Relaxed crystal structures

Ca3Zr2O7 (Cmcm), relaxed in r2SCAN+rVV10:
{"group": "Cmcm", "cell": {"a": 19.788, "b": 5.746, "c": 5.717}, "sites": [["Ca", "4c", 0, 0.2222, 0.25], ["Ca", "8g", 0.1921, 0.2432, 0.25], ["Zr", "8g", 0.1015, 0.745, 0.25], ["O", "4c", 0, 0.629, 0.25], ["O", "8e", 0.0762, 0, 0], ["O", "8e", 0.3725, 0, 0], ["O", "8g", 0.201, 0.853, 0.25]]}

PbZrO4 (I41/a), relaxed in r2SCAN+rVV10:
{"group": "I4_1/a", "origin": 2, "cell": {"a": 5.197, "c": 10.711}, "sites": [["Pb", "4a", 0, 0.25, 0.125], ["Zr", "4b", 0, 0.25, 0.625], ["O", "16f", 0.2166, 0.0261, 0.7806]]}

PbZrO4 (P2/c), relaxed in r2SCAN+rVV10:
{"group": "P2/c", "cell": {"a": 5.002, "b": 5.845, "c": 5.334, "beta": 89.73}, "sites": [["Pb", "2f", 0.5, 0.6817, 0.25], ["Zr", "2e", 0, 0.1788, 0.25], ["O", "4g", 0.2214, 0.0973, 0.9297], ["O", "4g", 0.2658, 0.3946, 0.4207]]}

Zr3GeO8 (I-42m), relaxed in r2SCAN+rVV10:
{"group": "I-42m", "cell": {"a": 5.006, "c": 10.458}, "sites": [["Zr", "2a", 0, 0, 0], ["Zr", "4d", 0, 0.5, 0.25], ["Ge", "2b", 0, 0, 0.5], ["O", "8i", 0.1965, 0.1965, 0.1593], ["O", "8i", 0.2132, 0.2132, 0.4108]]}

Y2ZrO5 (Pnma), relaxed in r2SCAN+rVV10:
{"group": "Pnma", "cell": {"a": 9.6, "b": 6.547, "c": 5.951}, "sites": [["Y", "8d", 0.1745, 0.0016, 0.0191], ["Zr", "4c", 0.0056, 0.25, 0.561], ["O", "4c", 0.0037, 0.25, 0.9427], ["O", "4c", 0.1845, 0.25, 0.3331], ["O", "4c", 0.2922, 0.25, 0.8119], ["O", "8d", 0.0946, 0.5288, 0.6547]]}

Y2ZrO5 (C2/c), relaxed in r2SCAN+rVV10:
{"group": "C2/c", "cell": {"a": 11.529, "b": 5.381, "c": 7.464, "beta": 110.6}, "sites": [["Y", "8f", 0.1702, 0.5346, 0.3252], ["Zr", "4a", 0, 0, 0], ["O", "4e", 0, 0.8125, 0.25], ["O", "8f", 0.1579, 0.2403, 0.1118], ["O", "8f", 0.1317, 0.7393, 0.0166]]}

BiZrO4 (P-1), relaxed in r2SCAN+rVV10:
{"group": "P-1", "cell": {"a": 5.334, "b": 7.677, "c": 7.704, "alpha": 93.29, "beta": 87.92, "gamma": 96.39}, "sites": [["Bi", "2i", 0.2322, 0.3307, 0.1689], ["Bi", "2i", 0.2482, 0.8636, 0.1485], ["Zr", "2i", 0.2817, 0.3727, 0.6654], ["Zr", "2i", 0.2981, 0.8416, 0.6082], ["O", "2i", 0.0032, 0.0942, 0.2203], ["O", "2i", 0.0503, 0.781, 0.4072], ["O", "2i", 0.1185, 0.3043, 0.9154], ["O", "2i", 0.0901, 0.5897, 0.6977], ["O", "2i", 0.4448, 0.1087, 0.6299], ["O", "2i", 0.445, 0.3582, 0.4131], ["O", "2i", 0.4082, 0.5837, 0.1663], ["O", "2i", 0.4883, 0.8384, 0.8625]]}

Mg2Zr5O12 (P-1), relaxed in r2SCAN+rVV10:
{"group": "P-1", "cell": {"a": 6.055, "b": 6.159, "c": 12.388, "alpha": 99.54, "beta": 99.47, "gamma": 98.92}, "sites": [["Mg", "2i", 0.0972, 0.1379, 0.4097], ["Mg", "2i", 0.361, 0.6787, 0.9533], ["Zr", "2i", 0.1139, 0.1455, 0.9115], ["Zr", "2i", 0.1785, 0.3899, 0.6809], ["Zr", "2i", 0.2016, 0.3858, 0.1798], ["Zr", "2i", 0.3646, 0.7, 0.4489], ["Zr", "2i", 0.4865, 0.9926, 0.7523], ["O", "2i", 0.0526, 0.4129, 0.8356], ["O", "2i", 0.0723, 0.8135, 0.4596], ["O", "2i", 0.0787, 0.8195, 0.9565], ["O", "2i", 0.0873, 0.4191, 0.3398], ["O", "2i", 0.1622, 0.0629, 0.7113], ["O", "2i", 0.1891, 0.0531, 0.1911], ["O", "2i", 0.3139, 0.4216, 0.0388], ["O", "2i", 0.3277, 0.4513, 0.5473], ["O", "2i", 0.41, 0.6737, 0.7817], ["O", "2i", 0.4284, 0.6816, 0.2846], ["O", "2i", 0.4342, 0.0822, 0.41], ["O", "2i", 0.4422, 0.1095, 0.9096]]}
